Relaxed surfaces of BeCN2 (Cmc21)

Miller indices refer to the conventional cell with roughly a = 3.0 Å, b = 9.6 Å, c = 4.2 Å. A slab's termination, or an adsorbate's site, needn't be the most stable one. Unless it was free, the lattice is the bulk crystal's, which may come from another functional.

A (100) slab (14 Be, 14 C and 28 N atoms), relaxed in r2SCAN:
56
Lattice="4.2497 0 0 0 9.5729 0 0 0 22.3161" pbc="T T F"
N 1.389 0.552 6.498
N 3.514 9.021 6.498
C 4.245 0.609 6.603
C 2.121 8.964 6.603
N 3.729 1.768 6.886
N 1.604 7.805 6.886
Be 2.176 1.867 7.035
Be 0.051 7.706 7.035
Be 0.006 2.732 8.144
C 2.138 4.19 8.117
N 3.52 4.254 8.102
N 1.396 5.318 8.102
C 0.013 5.383 8.117
Be 2.131 6.841 8.144
N 1.63 2.956 8.177
N 3.755 6.617 8.177
N 1.385 0.533 9.637
N 3.51 9.039 9.637
C 4.244 0.608 9.659
N 3.755 1.843 9.704
Be 2.124 2.055 9.707
Be 4.249 7.518 9.707
N 1.63 7.73 9.704
C 2.119 8.964 9.659
Be 4.246 2.727 11.158
N 1.629 2.951 11.158
C 2.126 4.188 11.158
N 3.513 4.253 11.158
N 1.388 5.32 11.158
C 0.001 5.385 11.158
N 3.754 6.622 11.158
Be 2.121 6.846 11.158
N 3.755 1.843 12.612
Be 2.124 2.055 12.61
Be 4.249 7.518 12.61
N 1.63 7.73 12.612
N 1.385 0.533 12.679
C 4.244 0.608 12.657
C 2.119 8.964 12.657
N 3.51 9.039 12.679
N 1.63 2.956 14.139
N 3.755 6.617 14.139
Be 0.006 2.732 14.172
C 2.138 4.19 14.199
N 3.52 4.254 14.215
N 1.396 5.318 14.215
C 0.013 5.383 14.199
Be 2.131 6.841 14.172
Be 2.176 1.867 15.281
Be 0.051 7.706 15.281
N 3.729 1.768 15.431
N 1.604 7.805 15.431
C 4.245 0.609 15.713
C 2.121 8.964 15.713
N 1.389 0.552 15.818
N 3.514 9.021 15.818
